Relaxed point defects in Hf6C5N (C2/m)

Each is one defect in a periodic cell, named by the atoms that it adds and removes. Nearby atoms may have rearranged, and its site needn't be the most stable one. Unless it was free, the lattice is the bulk crystal's, which may come from another functional.

Re in place of one Hf atom (C30Hf35N6Re), relaxed in r2SCAN:
72
Lattice="0 9.8078 0 -6.6071 -4.9039 -5.3389 -3.7711 0 10.6769" pbc="T T T"
C -6.599 -4.867 -5.325
C -6.604 -1.639 -5.329
C -6.605 1.651 -5.332
Re -5.746 -3.104 -4.103
Hf -5.655 -0.005 -4.009
Hf -5.653 3.279 -3.992
C -7.519 -3.26 -2.703
C -4.739 -1.652 -2.696
N -7.545 -0.014 -2.674
C -4.717 1.638 -2.671
C -7.539 3.28 -2.673
N -4.693 4.876 -2.635
Hf -6.592 -1.656 -1.363
Hf -3.793 -0.038 -1.349
Hf -6.599 1.634 -1.33
Hf -3.761 3.236 -1.319
Hf -6.579 4.902 -1.349
Hf -3.776 6.508 -1.347
C -5.663 -3.273 -0.018
C -5.66 -0.006 -0.002
C -2.823 1.628 -0.004
C -5.661 3.263 0.001
C -8.485 4.904 -0.003
C -2.836 4.905 0.004
C -2.831 8.166 0.001
Hf -7.548 -3.274 1.327
Hf -4.716 -1.642 1.33
Hf -7.544 -0.009 1.322
Hf -1.845 0.017 1.319
Hf -4.719 1.625 1.333
Hf -7.552 3.27 1.335
Hf -1.882 3.261 1.338
Hf -4.704 4.895 1.33
Hf -1.888 6.549 1.328
C -9.436 -3.266 2.677
C -6.607 -1.637 2.667
N -3.777 -0.005 2.667
C -6.602 1.638 2.674
C -3.775 3.269 2.668
N -6.609 4.903 2.668
C -3.781 6.54 2.674
Hf -8.489 -1.639 4.009
Hf -5.667 0.003 4.015
Hf -8.493 1.647 4.012
Hf -2.799 1.639 3.988
Hf -5.662 3.265 4.009
Hf -8.513 4.927 4.046
Hf -2.837 4.908 4.016
Hf -5.685 6.543 4.024
Hf -2.824 8.169 4.004
C -4.718 -1.633 5.343
C -7.551 -0.008 5.34
C -4.711 1.632 5.335
C -7.556 3.288 5.345
C -1.884 3.27 5.336
C -4.719 4.904 5.345
C -1.888 6.538 5.334
C -7.585 -3.257 5.357
Hf -6.638 -1.661 6.667
Hf -3.772 -0.005 6.664
Hf -6.6 1.637 6.679
Hf -3.774 3.262 6.668
Hf -6.622 4.9 6.696
Hf -3.78 6.539 6.683
N -5.655 0.004 8.006
C -5.662 3.265 7.999
N -2.829 4.909 8.003
C -5.672 6.549 8.007
C -2.828 8.168 8.009
Hf -4.701 1.627 9.354
Hf -4.698 4.864 9.384
Hf -4.706 8.179 9.363

Re in place of one C atom (C29Hf36N6Re), relaxed in r2SCAN:
72
Lattice="0 9.8078 0 -6.6071 -4.9039 -5.3389 -3.7711 0 10.6769" pbc="T T T"
Hf -5.657 -0.021 -4.021
Hf -5.68 3.24 -4.002
Hf -5.584 -3.428 -3.621
N -7.548 -0.001 -2.656
C -4.749 1.631 -2.687
C -7.551 3.263 -2.655
C -7.56 -3.304 -2.576
C -4.692 -1.659 -2.592
N -4.675 4.824 -2.581
Hf -6.615 -1.635 -1.284
Hf -3.843 -0.029 -1.322
Hf -6.614 1.644 -1.336
Hf -3.807 3.257 -1.319
Hf -6.645 4.872 -1.243
Hf -3.723 6.543 -1.248
C -8.501 -4.896 0.033
C -8.491 -1.615 0.003
C -5.666 0.005 -0.002
C -0.019 0.091 0.022
C -2.893 1.597 -0.004
C -5.663 3.27 0.02
C -2.824 4.891 0.017
C -5.656 6.537 0.041
C -2.811 8.172 0.014
Hf -7.539 -3.256 1.334
Hf -4.684 -1.634 1.334
Hf -1.877 0.009 1.333
Hf -7.515 0.063 1.269
Hf -4.71 1.656 1.333
Hf -1.872 3.245 1.335
Hf -4.7 4.911 1.344
Hf -1.874 6.534 1.348
Hf -7.553 3.292 1.356
C -6.51 -1.603 2.609
N -9.399 0.062 2.609
N -3.76 0.017 2.674
C -6.597 1.679 2.662
C -3.762 3.279 2.676
N -6.604 4.933 2.678
C -3.764 6.548 2.68
Hf -8.261 -1.409 3.786
Hf -5.6 0.057 3.999
Hf -8.485 1.709 3.987
Hf -2.824 1.659 4.019
Hf -5.666 3.305 3.999
Hf -2.833 4.915 4.009
Hf -5.645 6.562 4.002
Hf -2.825 8.172 4.014
Hf -8.556 5.005 4.051
Re -10.071 -2.165 5.164
C -7.62 -3.206 5.348
C -4.71 -1.614 5.334
C -7.495 0.049 5.305
C -10.373 1.654 5.334
C -4.715 1.661 5.331
C -7.565 3.305 5.323
C -4.731 4.93 5.338
C -1.885 6.557 5.333
Hf -3.765 -0.001 6.649
Hf -6.66 1.66 6.595
Hf -6.63 -1.641 6.65
Hf -3.783 3.273 6.658
Hf -6.581 4.906 6.67
Hf -3.775 6.558 6.668
N -5.725 -0.064 7.941
C -5.717 3.269 7.95
C -2.864 1.701 8.03
C -5.641 6.535 8.024
C -2.843 8.199 8.011
Hf -5.015 1.508 9.131
Hf -4.706 4.881 9.347
Hf -4.713 8.149 9.345

Re in place of one N atom (C30Hf36N5Re), relaxed in r2SCAN:
72
Lattice="0 9.8078 0 -6.6071 -4.9039 -5.3389 -3.7711 0 10.6769" pbc="T T T"
Hf -5.506 0.001 -4.369
Hf -5.681 -3.253 -4.006
Hf -5.681 3.256 -4.006
C -4.772 -1.621 -2.691
C -4.773 1.624 -2.69
N -4.725 4.906 -2.68
Re -6.993 0.004 -2.521
Hf -3.886 0.002 -1.361
Hf -3.764 3.278 -1.326
Hf -6.622 4.906 -1.322
Hf -3.765 6.534 -1.326
Hf -6.639 -1.913 -1.129
Hf -6.638 1.918 -1.127
C -2.848 -1.63 -0.011
C -5.698 0.003 0
C -0.023 0.002 -0.008
C -2.848 1.633 -0.011
C -2.838 4.906 -0.028
C -5.624 3.347 0.074
C -5.625 6.466 0.074
Hf -7.548 0.002 1.329
Hf -1.892 0.002 1.316
Hf -1.87 3.262 1.329
Hf -1.871 6.551 1.329
Hf -7.574 -3.304 1.39
Hf -4.703 -1.647 1.352
Hf -4.702 1.651 1.353
Hf -7.574 3.308 1.391
Hf -4.664 4.906 1.368
C -6.601 -1.643 2.668
N -3.771 0.002 2.665
C -6.601 1.646 2.668
C -0.949 1.576 2.685
C -3.781 3.249 2.684
N -6.602 4.906 2.695
C -3.781 6.563 2.684
C -0.95 8.236 2.685
Hf -8.479 -1.676 3.941
Hf -8.479 1.68 3.941
Hf -5.645 0.002 3.982
Hf -2.851 1.617 4.021
Hf -5.649 3.274 4.012
Hf -8.519 4.906 4.033
Hf -2.8 4.906 4.021
Hf -5.649 6.537 4.012
Hf -2.851 8.194 4.021
C -7.465 0.002 5.241
C -7.554 -3.274 5.332
C -4.725 -1.633 5.339
C -4.725 1.636 5.339
C -7.554 3.278 5.332
C -4.721 4.906 5.343
C -1.902 0.002 5.361
C -1.909 3.221 5.408
C -1.909 6.591 5.408
Hf -6.597 -1.642 6.656
Hf -3.785 0.002 6.675
Hf -6.597 1.645 6.656
Hf -3.784 3.268 6.663
Hf -6.626 4.906 6.66
Hf -3.784 6.543 6.663
N -5.679 0.002 7.98
C -2.841 1.618 8.008
C -5.682 3.26 7.999
N -2.841 4.906 7.971
C -5.682 6.551 7.999
C -2.841 8.193 8.008
Hf -4.737 1.634 9.337
Hf -4.736 4.906 9.296
Hf -4.737 8.178 9.337
C -3.751 3.244 10.581
C -3.751 6.567 10.582
